Relaxed structures: P63/mmc Zr(0001) on P63/mmc Mg(0001)

12 cells of Zr(0001) on 13 of Mg(0001), with [01-10] along [7-5-20]; the film is strained by +1.0% and +1.0% in the plane and −0.6% along its normal. The learned potential PET-MAD placed the film on the substrate, for up to three pairs of terminations. DFT then relaxed up to 6 Å on each side of the interface, with the rest of the substrate held and the rest of the film rigid, and the same atoms of each slab alone.

The interface (Mg65Zr60), relaxed in r2SCAN+rVV10:
125
Lattice="-3.1418 10.8834 0 -7.8544 -8.1625 0 0 0 38.4" pbc="T T F"
Mg -7.854 -4.534 7.634
Mg -4.713 -4.534 7.634
Mg -9.425 -1.814 7.634
Mg -6.283 -1.814 7.634
Mg -3.142 -1.814 7.634
Mg -7.854 0.907 7.634
Mg -4.713 0.907 7.634
Mg -1.571 0.907 7.634
Mg -9.425 3.628 7.634
Mg -6.283 3.628 7.634
Mg -3.142 3.628 7.634
Mg -4.713 6.349 7.634
Mg -3.142 9.07 7.634
Mg -7.853 -6.35 10.25
Mg -6.282 -3.629 10.25
Mg -7.853 -0.908 10.25
Mg -4.711 -0.908 10.25
Mg -1.57 -0.908 10.25
Mg -9.424 1.813 10.25
Mg -6.282 1.813 10.25
Mg -3.14 1.813 10.25
Mg -7.853 4.534 10.25
Mg -4.711 4.534 10.25
Mg -1.57 4.534 10.25
Mg -6.282 7.254 10.25
Mg -3.14 7.254 10.25
Mg -7.854 -4.535 12.847
Mg -4.713 -4.535 12.847
Mg -9.425 -1.814 12.847
Mg -6.284 -1.814 12.847
Mg -3.142 -1.814 12.847
Mg -7.854 0.907 12.847
Mg -4.713 0.907 12.847
Mg -1.571 0.907 12.847
Mg -9.425 3.628 12.847
Mg -6.284 3.628 12.847
Mg -3.142 3.628 12.847
Mg -4.713 6.349 12.847
Mg -3.142 9.069 12.847
Mg -4.724 -0.967 15.437
Mg -1.586 -0.973 15.436
Mg -3.181 1.727 15.389
Mg -9.462 1.875 15.434
Mg -6.319 1.879 15.397
Mg -4.647 4.532 15.383
Mg -1.545 4.54 15.432
Mg -7.902 4.576 15.42
Mg -3.071 7.271 15.425
Mg -7.93 -6.358 15.454
Mg -6.303 -3.631 15.453
Mg -7.825 -0.842 15.461
Mg -6.244 7.195 15.458
Mg -5.016 0.885 17.945
Mg -3.053 3.333 17.909
Mg -6.188 3.903 17.896
Mg -1.671 0.685 18.042
Mg -7.985 1.131 18.033
Mg -9.425 3.739 18.048
Mg -4.416 6.331 18.01
Mg -7.821 -4.653 18.063
Mg -4.635 -4.404 18.063
Mg -9.32 -1.901 18.051
Mg -3.169 -1.861 18.056
Mg -6.381 -1.824 18.072
Mg -3.11 9.07 18.057
Zr -5.681 -5.458 20.725
Zr -7.996 -3.134 20.733
Zr -4.844 -2.249 20.73
Zr -1.7 -1.305 20.721
Zr -7.182 -0.078 20.7
Zr -3.955 0.945 20.718
Zr -0.883 1.909 20.712
Zr -9.592 2.232 20.718
Zr -6.486 3.072 20.72
Zr -3.344 4.216 20.718
Zr -5.774 6.374 20.706
Zr -2.567 7.3 20.721
Zr -7.484 -4.959 23.216
Zr -4.365 -4.056 23.209
Zr -6.706 -1.794 23.218
Zr -3.554 -0.871 23.198
Zr -0.419 0.036 23.179
Zr -9.055 0.467 23.18
Zr -5.904 1.358 23.175
Zr -2.774 2.321 23.175
Zr -8.276 3.636 23.192
Zr -5.168 4.55 23.171
Zr -2.007 5.474 23.196
Zr -4.372 7.726 23.177
Zr -5.652 -5.425 25.747
Zr -8.008 -3.157 25.747
Zr -4.867 -2.25 25.747
Zr -1.725 -1.343 25.747
Zr -7.223 0.017 25.747
Zr -4.081 0.924 25.747
Zr -0.939 1.831 25.747
Zr -9.579 2.284 25.747
Zr -6.437 3.191 25.747
Zr -3.296 4.098 25.747
Zr -5.652 6.366 25.747
Zr -2.51 7.273 25.747
Zr -7.484 -4.969 28.344
Zr -4.343 -4.062 28.344
Zr -6.699 -1.795 28.344
Zr -3.557 -0.888 28.344
Zr -0.416 0.019 28.344
Zr -9.055 0.472 28.344
Zr -5.913 1.379 28.344
Zr -2.772 2.286 28.344
Zr -8.27 3.647 28.344
Zr -5.128 4.554 28.344
Zr -1.986 5.46 28.344
Zr -4.343 7.728 28.344
Zr -5.659 -5.427 30.758
Zr -8.015 -3.16 30.758
Zr -4.873 -2.253 30.758
Zr -1.731 -1.346 30.758
Zr -7.229 0.015 30.758
Zr -4.088 0.921 30.758
Zr -0.946 1.828 30.758
Zr -9.586 2.282 30.758
Zr -6.444 3.189 30.758
Zr -3.302 4.096 30.758
Zr -5.659 6.363 30.758
Zr -2.517 7.27 30.758

The strained slab of P63/mmc Zr(0001) alone (Zr60), relaxed in r2SCAN+rVV10:
60
Lattice="-3.1418 10.8834 0 -7.8544 -8.1625 0 0 0 23.04" pbc="T T F"
Zr -5.658 -5.418 6.523
Zr -8.014 -3.151 6.523
Zr -4.872 -2.244 6.523
Zr -1.731 -1.337 6.523
Zr -7.229 0.024 6.523
Zr -4.087 0.931 6.523
Zr -0.945 1.838 6.523
Zr -9.585 2.291 6.523
Zr -6.443 3.198 6.523
Zr -3.302 4.105 6.523
Zr -5.658 6.372 6.523
Zr -2.516 7.279 6.523
Zr -7.488 -4.963 8.916
Zr -4.346 -4.056 8.916
Zr -6.702 -1.789 8.916
Zr -3.561 -0.882 8.916
Zr -0.419 0.025 8.916
Zr -9.059 0.479 8.916
Zr -5.917 1.386 8.916
Zr -2.775 2.293 8.916
Zr -8.273 3.653 8.916
Zr -5.131 4.56 8.916
Zr -1.99 5.467 8.916
Zr -4.346 7.734 8.916
Zr -5.652 -5.421 11.515
Zr -8.008 -3.153 11.515
Zr -4.866 -2.246 11.515
Zr -1.724 -1.339 11.515
Zr -7.222 0.021 11.515
Zr -4.081 0.928 11.515
Zr -0.939 1.835 11.515
Zr -9.579 2.288 11.515
Zr -6.437 3.195 11.515
Zr -3.295 4.102 11.515
Zr -5.652 6.37 11.515
Zr -2.51 7.277 11.515
Zr -7.484 -4.965 14.113
Zr -4.342 -4.058 14.113
Zr -6.699 -1.791 14.113
Zr -3.557 -0.884 14.113
Zr -0.415 0.023 14.113
Zr -9.055 0.476 14.113
Zr -5.913 1.383 14.113
Zr -2.771 2.29 14.113
Zr -8.27 3.651 14.113
Zr -5.128 4.558 14.113
Zr -1.986 5.465 14.113
Zr -4.342 7.732 14.113
Zr -5.658 -5.423 16.527
Zr -8.014 -3.156 16.527
Zr -4.873 -2.249 16.527
Zr -1.731 -1.342 16.527
Zr -7.229 0.019 16.527
Zr -4.087 0.926 16.527
Zr -0.946 1.833 16.527
Zr -9.585 2.286 16.527
Zr -6.444 3.193 16.527
Zr -3.302 4.1 16.527
Zr -5.658 6.367 16.527
Zr -2.516 7.274 16.527
